Relaxed surfaces of GaCo5Si2Zn2 (P4mm)

Miller indices refer to the conventional cell with roughly a = 2.8 Å, c = 14.2 Å. A slab's termination, or an adsorbate's site, needn't be the most stable one. Unless it was free, the lattice is the bulk crystal's, which may come from another functional.

A (105) slab (40 Co, 8 Ga, 16 Si and 16 Zn atoms), relaxed in r2SCAN with the first 40 atoms held:
80
Lattice="5.4456 0 0 0 20.1636 0 0 0 20.2861" pbc="T T F"
Co 1.361 4.432 9.023
Co 4.084 4.432 9.023
Co 1.361 16.553 9.045
Co 4.084 16.553 9.045
Si 0 2.535 9.136
Si 2.723 2.535 9.136
Zn 0 6.552 9.121
Zn 2.723 6.552 9.121
Zn 0 18.681 9.15
Zn 2.723 18.681 9.15
Co 1.361 0.631 9.242
Co 4.084 0.631 9.242
Co 1.361 8.63 9.179
Co 4.084 8.63 9.179
Ga 0 10.621 9.155
Ga 2.723 10.621 9.155
Si 0 14.674 9.175
Si 2.723 14.674 9.175
Co 1.361 12.739 9.25
Co 4.084 12.739 9.25
Co 1.361 2.535 11.036
Co 4.084 2.535 11.036
Si 0 0.638 11.148
Si 2.723 0.638 11.148
Zn 0 4.655 11.133
Zn 2.723 4.655 11.133
Co 1.361 14.656 11.058
Co 4.084 14.656 11.058
Co 1.361 6.733 11.192
Co 4.084 6.733 11.192
Ga 0 8.724 11.168
Ga 2.723 8.724 11.168
Si 0 12.778 11.187
Si 2.723 12.778 11.187
Zn 0 16.784 11.162
Zn 2.723 16.784 11.162
Co 1.361 10.842 11.263
Co 4.084 10.842 11.263
Co 1.361 18.898 11.254
Co 4.084 18.898 11.254
Ga 0 12.612 6.946
Ga 2.723 12.612 6.946
Zn 0 0.392 7.014
Zn 2.723 0.392 7.014
Zn 0 8.458 7.016
Zn 2.723 8.458 7.016
Si 0 4.401 7.101
Si 2.723 4.401 7.101
Co 1.361 6.313 7.055
Co 4.084 6.313 7.055
Si 0 16.541 7.128
Si 2.723 16.541 7.128
Co 1.361 18.439 7.08
Co 4.084 18.439 7.08
Co 1.361 10.605 7.154
Co 4.084 10.605 7.154
Co 1.361 2.52 7.251
Co 4.084 2.52 7.251
Co 1.361 14.64 7.287
Co 4.084 14.64 7.287
Co 1.361 0.635 13.028
Co 4.084 0.635 13.028
Co 1.361 12.761 13.052
Co 4.084 12.761 13.052
Co 1.361 4.854 13.168
Co 4.084 4.854 13.168
Co 1.361 8.979 13.217
Co 4.084 8.979 13.217
Si 0 10.881 13.217
Si 2.723 10.881 13.217
Co 1.361 17.015 13.229
Co 4.084 17.015 13.229
Si 0 18.92 13.175
Si 2.723 18.92 13.175
Zn 0 2.744 13.274
Zn 2.723 2.744 13.274
Zn 0 14.896 13.3
Zn 2.723 14.896 13.3
Ga 0 6.904 13.371
Ga 2.723 6.904 13.371

A (105) slab (40 Co, 8 Ga, 16 Si and 16 Zn atoms, net moment 0.1 μB), relaxed in r2SCAN with the first 40 atoms held:
80
Lattice="5.4456 0 0 0 20.1636 0 0 0 20.2861" pbc="T T F"
Ga 0 12.612 5.696
Ga 2.723 12.612 5.696
Zn 0 0.392 5.764
Zn 2.723 0.392 5.764
Co 1.361 6.313 5.805
Co 4.084 6.313 5.805
Zn 0 8.458 5.766
Zn 2.723 8.458 5.766
Co 1.361 18.439 5.83
Co 4.084 18.439 5.83
Si 0 4.401 5.851
Si 2.723 4.401 5.851
Co 1.361 10.605 5.904
Co 4.084 10.605 5.904
Si 0 16.541 5.878
Si 2.723 16.541 5.878
Co 1.361 2.52 6.001
Co 4.084 2.52 6.001
Co 1.361 14.64 6.037
Co 4.084 14.64 6.037
Co 1.361 4.432 7.773
Co 4.084 4.432 7.773
Co 1.361 16.553 7.795
Co 4.084 16.553 7.795
Si 0 2.535 7.886
Si 2.723 2.535 7.886
Zn 0 6.552 7.871
Zn 2.723 6.552 7.871
Co 1.361 8.63 7.929
Co 4.084 8.63 7.929
Ga 0 10.621 7.905
Ga 2.723 10.621 7.905
Si 0 14.674 7.925
Si 2.723 14.674 7.925
Zn 0 18.681 7.9
Zn 2.723 18.681 7.9
Co 1.361 0.631 7.992
Co 4.084 0.631 7.992
Co 1.361 12.739 8
Co 4.084 12.739 8
Co 1.361 2.506 9.798
Co 4.084 2.503 9.803
Zn 2.725 4.597 9.827
Zn 5.444 4.597 9.827
Co 4.084 14.648 9.808
Co 1.361 14.65 9.808
Si 0 0.612 9.889
Si 2.722 0.612 9.889
Ga 2.724 8.688 9.937
Ga 5.445 8.688 9.937
Co 1.361 10.817 9.936
Co 4.084 10.817 9.935
Si 0 12.751 9.913
Si 2.723 12.751 9.913
Zn 2.724 16.77 9.93
Zn 5.445 16.77 9.93
Co 1.361 18.894 9.918
Co 4.084 18.894 9.92
Co 1.361 6.658 10.033
Co 4.084 6.664 10.041
Co 1.361 0.61 11.765
Co 4.084 0.606 11.769
Co 1.361 12.728 11.768
Co 4.084 12.726 11.769
Si 0.002 18.881 11.844
Si 2.72 18.881 11.844
Co 1.361 4.858 11.861
Co 4.084 4.854 11.862
Si 0.001 10.86 11.916
Si 2.722 10.86 11.916
Zn 0 2.734 12.023
Zn 2.723 2.734 12.023
Co 1.361 8.966 11.964
Co 4.084 8.971 11.967
Zn 0 14.868 12.005
Zn 2.723 14.868 12.005
Co 1.361 17.01 12.009
Co 4.084 17.012 12.015
Ga 2.725 6.902 12.189
Ga 5.444 6.902 12.189

A (105) slab (40 Co, 8 Ga, 16 Si and 16 Zn atoms, net moment 0.1 μB), relaxed in r2SCAN with the first 40 atoms held:
80
Lattice="5.4456 0 0 0 20.1636 0 0 0 20.2861" pbc="T T F"
Ga 0 6.904 5.665
Ga 2.723 6.904 5.665
Zn 0 14.896 5.736
Zn 2.723 14.896 5.736
Zn 0 2.744 5.762
Zn 2.723 2.744 5.762
Co 1.361 8.979 5.819
Co 4.084 8.979 5.819
Si 0 10.881 5.819
Si 2.723 10.881 5.819
Co 1.361 17.015 5.807
Co 4.084 17.015 5.807
Co 1.361 4.854 5.868
Co 4.084 4.854 5.868
Si 0 18.92 5.861
Si 2.723 18.92 5.861
Co 1.361 0.635 6.008
Co 4.084 0.635 6.008
Co 1.361 12.761 5.984
Co 4.084 12.761 5.984
Co 1.361 6.733 7.844
Co 4.084 6.733 7.844
Co 1.361 10.842 7.773
Co 4.084 10.842 7.773
Si 0 12.778 7.849
Si 2.723 12.778 7.849
Co 1.361 18.898 7.782
Co 4.084 18.898 7.782
Si 0 0.638 7.888
Si 2.723 0.638 7.888
Zn 0 4.655 7.903
Zn 2.723 4.655 7.903
Ga 0 8.724 7.868
Ga 2.723 8.724 7.868
Zn 0 16.784 7.874
Zn 2.723 16.784 7.874
Co 1.361 2.535 8
Co 4.084 2.535 8
Co 1.361 14.656 7.978
Co 4.084 14.656 7.978
Co 1.361 0.64 9.796
Co 4.084 0.633 9.788
Co 1.361 12.756 9.758
Co 4.084 12.752 9.754
Si 2.725 2.545 9.9
Si 5.444 2.545 9.9
Co 1.361 4.435 9.926
Co 4.084 4.435 9.927
Zn 0.001 6.574 9.937
Zn 2.722 6.574 9.937
Co 1.361 8.683 9.885
Co 4.084 8.683 9.884
Ga 0.001 10.696 9.924
Ga 2.722 10.696 9.924
Si 0 14.667 9.861
Si 2.723 14.667 9.861
Co 1.361 16.543 9.906
Co 4.084 16.546 9.905
Zn 0.003 18.684 9.904
Zn 2.72 18.684 9.904
Co 1.361 14.685 11.747
Co 4.084 14.684 11.739
Co 1.361 2.567 11.782
Co 4.084 2.561 11.782
Si 2.725 4.459 11.845
Si 5.443 4.459 11.845
Si 2.731 16.596 11.829
Si 5.437 16.596 11.829
Co 1.361 10.664 11.942
Co 4.084 10.662 11.94
Zn 2.725 0.425 11.994
Zn 5.444 0.425 11.994
Co 1.361 6.327 12.035
Co 4.084 6.328 12.028
Zn 0 8.494 11.995
Zn 2.722 8.494 11.995
Co 1.361 18.45 11.986
Co 4.084 18.471 11.974
Ga 2.724 12.667 12.117
Ga 5.445 12.667 12.117

A (105) slab with H added as an adsorbate (40 Co, 8 Ga, 1 H, 16 Si and 16 Zn atoms), relaxed in r2SCAN with the first 40 atoms held:
81
Lattice="5.4456 0 0 0 20.1636 0 0 0 20.2861" pbc="T T F"
Ga 0 12.612 5.696
Ga 2.723 12.612 5.696
Zn 0 0.392 5.764
Zn 2.723 0.392 5.764
Co 1.361 6.313 5.805
Co 4.084 6.313 5.805
Zn 0 8.458 5.766
Zn 2.723 8.458 5.766
Co 1.361 18.439 5.83
Co 4.084 18.439 5.83
Si 0 4.401 5.851
Si 2.723 4.401 5.851
Co 1.361 10.605 5.904
Co 4.084 10.605 5.904
Si 0 16.541 5.878
Si 2.723 16.541 5.878
Co 1.361 2.52 6.001
Co 4.084 2.52 6.001
Co 1.361 14.64 6.037
Co 4.084 14.64 6.037
Co 1.361 4.432 7.773
Co 4.084 4.432 7.773
Co 1.361 16.553 7.795
Co 4.084 16.553 7.795
Si 0 2.535 7.886
Si 2.723 2.535 7.886
Zn 0 6.552 7.871
Zn 2.723 6.552 7.871
Co 1.361 8.63 7.929
Co 4.084 8.63 7.929
Ga 0 10.621 7.905
Ga 2.723 10.621 7.905
Si 0 14.674 7.925
Si 2.723 14.674 7.925
Zn 0 18.681 7.9
Zn 2.723 18.681 7.9
Co 1.361 0.631 7.992
Co 4.084 0.631 7.992
Co 1.361 12.739 8
Co 4.084 12.739 8
Co 1.355 2.508 9.799
Co 4.091 2.508 9.799
Zn 0 4.617 9.832
Co 1.361 14.649 9.806
Co 4.085 14.649 9.806
Si 0 0.606 9.884
Si 2.723 0.614 9.889
Zn 2.723 4.614 9.88
Ga 0 8.702 9.935
Ga 2.723 8.692 9.938
Co 1.362 10.82 9.936
Co 4.083 10.82 9.936
Si 0 12.752 9.912
Si 2.723 12.754 9.914
Zn 0 16.767 9.927
Zn 2.723 16.766 9.927
Co 1.363 18.889 9.914
Co 4.083 18.89 9.914
Co 1.351 6.679 10.007
Co 4.095 6.679 10.008
Co 1.358 0.572 11.764
Co 4.088 0.572 11.764
Co 1.359 12.731 11.767
Co 4.087 12.731 11.768
Si 0.001 18.852 11.84
Si 2.722 18.859 11.84
Si 0.001 10.863 11.921
Si 2.722 10.872 11.922
Zn 0 2.657 12.006
Zn 2.723 2.67 11.997
Co 1.364 4.817 11.967
Co 4.082 4.816 11.968
Co 1.367 8.981 11.971
Co 4.078 8.981 11.97
Zn 0 14.862 12.006
Zn 2.723 14.858 12.005
Co 1.363 16.992 12.009
Co 4.082 16.993 12.009
Ga 0 6.929 12.109
Ga 2.723 6.887 12.137
H 0 4.344 12.845

A (105) slab with H added as an adsorbate (40 Co, 8 Ga, 1 H, 16 Si and 16 Zn atoms, net moment 0.2 μB), relaxed in r2SCAN with the first 40 atoms held:
81
Lattice="5.4456 0 0 0 20.1636 0 0 0 20.2861" pbc="T T F"
Ga 0 6.904 5.665
Ga 2.723 6.904 5.665
Zn 0 14.896 5.736
Zn 2.723 14.896 5.736
Zn 0 2.744 5.762
Zn 2.723 2.744 5.762
Co 1.361 8.979 5.819
Co 4.084 8.979 5.819
Si 0 10.881 5.819
Si 2.723 10.881 5.819
Co 1.361 17.015 5.807
Co 4.084 17.015 5.807
Co 1.361 4.854 5.868
Co 4.084 4.854 5.868
Si 0 18.92 5.861
Si 2.723 18.92 5.861
Co 1.361 0.635 6.008
Co 4.084 0.635 6.008
Co 1.361 12.761 5.984
Co 4.084 12.761 5.984
Co 1.361 6.733 7.844
Co 4.084 6.733 7.844
Co 1.361 10.842 7.773
Co 4.084 10.842 7.773
Si 0 12.778 7.849
Si 2.723 12.778 7.849
Co 1.361 18.898 7.782
Co 4.084 18.898 7.782
Si 0 0.638 7.888
Si 2.723 0.638 7.888
Zn 0 4.655 7.903
Zn 2.723 4.655 7.903
Ga 0 8.724 7.868
Ga 2.723 8.724 7.868
Zn 0 16.784 7.874
Zn 2.723 16.784 7.874
Co 1.361 2.535 8
Co 4.084 2.535 8
Co 1.361 14.656 7.978
Co 4.084 14.656 7.978
Co 1.361 0.643 9.795
Co 4.084 0.638 9.787
Co 1.357 12.752 9.771
Co 4.089 12.75 9.767
Si 2.724 2.546 9.898
Si 5.445 2.545 9.899
Co 1.36 4.437 9.925
Co 4.085 4.437 9.925
Zn 0.001 6.57 9.93
Zn 2.722 6.574 9.933
Co 1.355 8.682 9.878
Co 4.091 8.682 9.878
Ga 0 10.685 9.915
Ga 2.722 10.686 9.932
Si 0 14.684 9.857
Si 2.723 14.675 9.858
Co 1.362 16.556 9.903
Co 4.083 16.56 9.903
Zn 0.004 18.693 9.898
Zn 2.719 18.694 9.899
Co 1.369 14.719 11.743
Co 4.076 14.716 11.734
Co 1.363 2.569 11.783
Co 4.083 2.56 11.781
Si 2.727 4.459 11.84
Si 5.442 4.457 11.843
Si 2.73 16.626 11.825
Si 5.438 16.618 11.823
Zn 0 0.443 12.009
Zn 2.723 0.44 12.009
Co 1.362 6.322 12.026
Co 4.083 6.326 12.021
Zn 0.001 8.471 11.991
Zn 2.722 8.489 11.978
Co 1.369 10.694 11.969
Co 4.077 10.694 11.967
Ga 5.445 12.731 12.038
Co 1.359 18.477 11.975
Co 4.086 18.497 11.966
Ga 2.723 12.712 12.156
H -0.001 10.224 12.808
